Relaxed structures: K3Ag3SbAs

Hydrostatic pressure was applied to K3Ag3SbAs. The atoms and the lattice relaxed at each pressure.

K3Ag3SbAs (R3m), relaxed in rVV10 (our DFT code):
{"group": "R3m", "cell": {"a": 6.096, "c": 22.07}, "sites": [["Ag", "9b", 0.0026, 0.5013, 0.4965], ["As", "3a", 0, 0, 0.7418], ["K", "3a", 0, 0, 0.0039], ["K", "3a", 0, 0, 0.4147], ["K", "3a", 0, 0, 0.5908], ["Sb", "3a", 0, 0, 0.2592]]}

K3Ag3SbAs (R3m), relaxed in SOGGA11 (VASP):
{"group": "R3m", "cell": {"a": 6.446, "c": 22.899}, "sites": [["Ag", "9b", 0.17, 0.3399, 0.8359], ["As", "3a", 0, 0, 0.2493], ["K", "3a", 0, 0, 0.4035], ["K", "3a", 0, 0, 0.5908], ["K", "3a", 0, 0, 0.9998], ["Sb", "3a", 0, 0, 0.7488]]}

K3Ag3SbAs (R3m), relaxed in r2SCAN+SOC (our DFT code):
{"group": "R3m", "cell": {"a": 6.066, "c": 22.121}, "sites": [["Ag", "9b", 0.0035, 0.5017, 0.4965], ["As", "3a", 0, 0, 0.7445], ["K", "3a", 0, 0, 0.0041], ["K", "3a", 0, 0, 0.4133], ["K", "3a", 0, 0, 0.5924], ["Sb", "3a", 0, 0, 0.2562]]}

K3Ag3SbAs (R3m), at 1.5 GPa, relaxed in HSE06 (VASP):
{"group": "R3m", "cell": {"a": 6.031, "c": 21.798}, "sites": [["Ag", "9b", 0.0033, 0.5017, 0.4967], ["As", "3a", 0, 0, 0.7438], ["K", "3a", 0, 0, 0.0029], ["K", "3a", 0, 0, 0.4126], ["K", "3a", 0, 0, 0.5934], ["Sb", "3a", 0, 0, 0.2572]]}

K3Ag3SbAs (R3m), at 1.5 GPa, relaxed in PBEsol (VASP):
{"group": "R3m", "cell": {"a": 5.899, "c": 21.46}, "sites": [["Ag", "9b", 0.1679, 0.3359, 0.8367], ["As", "3a", 0, 0, 0.2581], ["K", "3a", 0, 0, 0.4093], ["K", "3a", 0, 0, 0.5855], ["K", "3a", 0, 0, 0.9963], ["Sb", "3a", 0, 0, 0.7407]]}

K3Ag3SbAs (R3m), at 1.5 GPa, relaxed in r2SCAN (VASP):
{"group": "R3m", "cell": {"a": 5.957, "c": 21.76}, "sites": [["Ag", "9b", 0.168, 0.3361, 0.8368], ["As", "3a", 0, 0, 0.2576], ["K", "3a", 0, 0, 0.4083], ["K", "3a", 0, 0, 0.5862], ["K", "3a", 0, 0, 0.9959], ["Sb", "3a", 0, 0, 0.7416]]}

K3Ag3SbAs (R3m), at 1.5 GPa, relaxed in rVV10 (our DFT code):
{"group": "R3m", "cell": {"a": 5.982, "c": 21.712}, "sites": [["Ag", "9b", 0.0021, 0.501, 0.4966], ["As", "3a", 0, 0, 0.7397], ["K", "3a", 0, 0, 0.0038], ["K", "3a", 0, 0, 0.4153], ["K", "3a", 0, 0, 0.59], ["Sb", "3a", 0, 0, 0.2615]]}

K3Ag3SbAs (R3m), at 1.5 GPa, relaxed in r2SCAN+SOC (our DFT code):
{"group": "R3m", "cell": {"a": 5.951, "c": 21.763}, "sites": [["Ag", "9b", 0.0027, 0.5013, 0.4965], ["As", "3a", 0, 0, 0.7424], ["K", "3a", 0, 0, 0.004], ["K", "3a", 0, 0, 0.4138], ["K", "3a", 0, 0, 0.5917], ["Sb", "3a", 0, 0, 0.2586]]}

K3Ag3SbAs (R3m), at 3 GPa, relaxed in HSE06 (VASP):
{"group": "R3m", "cell": {"a": 5.931, "c": 21.493}, "sites": [["Ag", "9b", 0.0027, 0.5014, 0.4967], ["As", "3a", 0, 0, 0.742], ["K", "3a", 0, 0, 0.003], ["K", "3a", 0, 0, 0.4133], ["K", "3a", 0, 0, 0.5926], ["Sb", "3a", 0, 0, 0.2592]]}

K3Ag3SbAs (R3m), at 3 GPa, relaxed in PBEsol (VASP):
{"group": "R3m", "cell": {"a": 5.815, "c": 21.166}, "sites": [["Ag", "9b", 0.0021, 0.5011, 0.4967], ["As", "3a", 0, 0, 0.7401], ["K", "3a", 0, 0, 0.0037], ["K", "3a", 0, 0, 0.4151], ["K", "3a", 0, 0, 0.59], ["Sb", "3a", 0, 0, 0.2612]]}

K3Ag3SbAs (R3m), at 3 GPa, relaxed in r2SCAN (VASP):
{"group": "R3m", "cell": {"a": 5.87, "c": 21.464}, "sites": [["Ag", "9b", 0.1678, 0.3357, 0.8368], ["As", "3a", 0, 0, 0.2593], ["K", "3a", 0, 0, 0.409], ["K", "3a", 0, 0, 0.5856], ["K", "3a", 0, 0, 0.9959], ["Sb", "3a", 0, 0, 0.7398]]}

K3Ag3SbAs (R3m), at 3 GPa, relaxed in rVV10 (our DFT code):
{"group": "R3m", "cell": {"a": 5.896, "c": 21.414}, "sites": [["Ag", "9b", 0.0019, 0.5009, 0.4966], ["As", "3a", 0, 0, 0.738], ["K", "3a", 0, 0, 0.0038], ["K", "3a", 0, 0, 0.416], ["K", "3a", 0, 0, 0.5892], ["Sb", "3a", 0, 0, 0.2632]]}

K3Ag3SbAs (R3m), at 3 GPa, relaxed in r2SCAN+SOC (our DFT code):
{"group": "R3m", "cell": {"a": 5.864, "c": 21.462}, "sites": [["Ag", "9b", 0.0023, 0.5012, 0.4965], ["As", "3a", 0, 0, 0.7406], ["K", "3a", 0, 0, 0.004], ["K", "3a", 0, 0, 0.4144], ["K", "3a", 0, 0, 0.5909], ["Sb", "3a", 0, 0, 0.2604]]}

K3Ag3SbAs (R3m), at 4.5 GPa, relaxed in HSE06 (VASP):
{"group": "R3m", "cell": {"a": 5.851, "c": 21.225}, "sites": [["Ag", "9b", 0.1679, 0.3357, 0.8366], ["As", "3a", 0, 0, 0.2596], ["K", "3a", 0, 0, 0.4083], ["K", "3a", 0, 0, 0.5861], ["K", "3a", 0, 0, 0.9969], ["Sb", "3a", 0, 0, 0.7392]]}

K3Ag3SbAs (R3m), at 4.5 GPa, relaxed in PBEsol (VASP):
{"group": "R3m", "cell": {"a": 5.745, "c": 20.911}, "sites": [["Ag", "9b", 0.1677, 0.3353, 0.8366], ["As", "3a", 0, 0, 0.2614], ["K", "3a", 0, 0, 0.4108], ["K", "3a", 0, 0, 0.5842], ["K", "3a", 0, 0, 0.9963], ["Sb", "3a", 0, 0, 0.7373]]}

K3Ag3SbAs (R3m), at 4.5 GPa, relaxed in r2SCAN (VASP):
{"group": "R3m", "cell": {"a": 5.8, "c": 21.199}, "sites": [["Ag", "9b", 0.1677, 0.3355, 0.8367], ["As", "3a", 0, 0, 0.2607], ["K", "3a", 0, 0, 0.4099], ["K", "3a", 0, 0, 0.5849], ["K", "3a", 0, 0, 0.996], ["Sb", "3a", 0, 0, 0.7383]]}

K3Ag3SbAs (R3m), at 4.5 GPa, relaxed in rVV10 (our DFT code):
{"group": "R3m", "cell": {"a": 5.825, "c": 21.155}, "sites": [["Ag", "9b", 0.0018, 0.5009, 0.4967], ["As", "3a", 0, 0, 0.7366], ["K", "3a", 0, 0, 0.0037], ["K", "3a", 0, 0, 0.4167], ["K", "3a", 0, 0, 0.5884], ["Sb", "3a", 0, 0, 0.2647]]}

K3Ag3SbAs (R3m), at 4.5 GPa, relaxed in r2SCAN+SOC (our DFT code):
{"group": "R3m", "cell": {"a": 5.793, "c": 21.2}, "sites": [["Ag", "9b", 0.1677, 0.3354, 0.8368], ["As", "3a", 0, 0, 0.2608], ["K", "3a", 0, 0, 0.4099], ["K", "3a", 0, 0, 0.5849], ["K", "3a", 0, 0, 0.996], ["Sb", "3a", 0, 0, 0.7381]]}

K3Ag3SbAs (R3m), at 6 GPa, relaxed in HSE06 (VASP):
{"group": "R3m", "cell": {"a": 5.787, "c": 21.001}, "sites": [["Ag", "9b", 0.1678, 0.3355, 0.8366], ["As", "3a", 0, 0, 0.2609], ["K", "3a", 0, 0, 0.4091], ["K", "3a", 0, 0, 0.5854], ["K", "3a", 0, 0, 0.9968], ["Sb", "3a", 0, 0, 0.7379]]}

K3Ag3SbAs (R3m), at 6 GPa, relaxed in PBEsol (VASP):
{"group": "R3m", "cell": {"a": 5.687, "c": 20.685}, "sites": [["Ag", "9b", 0.0018, 0.5009, 0.4967], ["As", "3a", 0, 0, 0.7372], ["K", "3a", 0, 0, 0.0036], ["K", "3a", 0, 0, 0.4164], ["K", "3a", 0, 0, 0.5884], ["Sb", "3a", 0, 0, 0.2641]]}

K3Ag3SbAs (R3m), at 6 GPa, relaxed in r2SCAN (VASP):
{"group": "R3m", "cell": {"a": 5.741, "c": 20.967}, "sites": [["Ag", "9b", 0.002, 0.501, 0.4966], ["As", "3a", 0, 0, 0.738], ["K", "3a", 0, 0, 0.004], ["K", "3a", 0, 0, 0.4158], ["K", "3a", 0, 0, 0.5893], ["Sb", "3a", 0, 0, 0.263]]}

K3Ag3SbAs (R3m), at 6 GPa, relaxed in rVV10 (our DFT code):
{"group": "R3m", "cell": {"a": 5.766, "c": 20.926}, "sites": [["Ag", "9b", 0.1675, 0.335, 0.8366], ["As", "3a", 0, 0, 0.2647], ["K", "3a", 0, 0, 0.4124], ["K", "3a", 0, 0, 0.5827], ["K", "3a", 0, 0, 0.9963], ["Sb", "3a", 0, 0, 0.7341]]}

K3Ag3SbAs (R3m), at 6 GPa, relaxed in SOGGA11 (VASP):
{"group": "R3m", "cell": {"a": 5.898, "c": 21.644}, "sites": [["Ag", "9b", 0.1678, 0.3356, 0.8365], ["As", "3a", 0, 0, 0.2583], ["K", "3a", 0, 0, 0.4048], ["K", "3a", 0, 0, 0.5894], ["K", "3a", 0, 0, 0.9974], ["Sb", "3a", 0, 0, 0.7405]]}

K3Ag3SbAs (R3m), at 6 GPa, relaxed in r2SCAN+SOC (our DFT code):
{"group": "R3m", "cell": {"a": 5.734, "c": 20.969}, "sites": [["Ag", "9b", 0.0019, 0.501, 0.4966], ["As", "3a", 0, 0, 0.7379], ["K", "3a", 0, 0, 0.004], ["K", "3a", 0, 0, 0.4157], ["K", "3a", 0, 0, 0.5893], ["Sb", "3a", 0, 0, 0.2632]]}
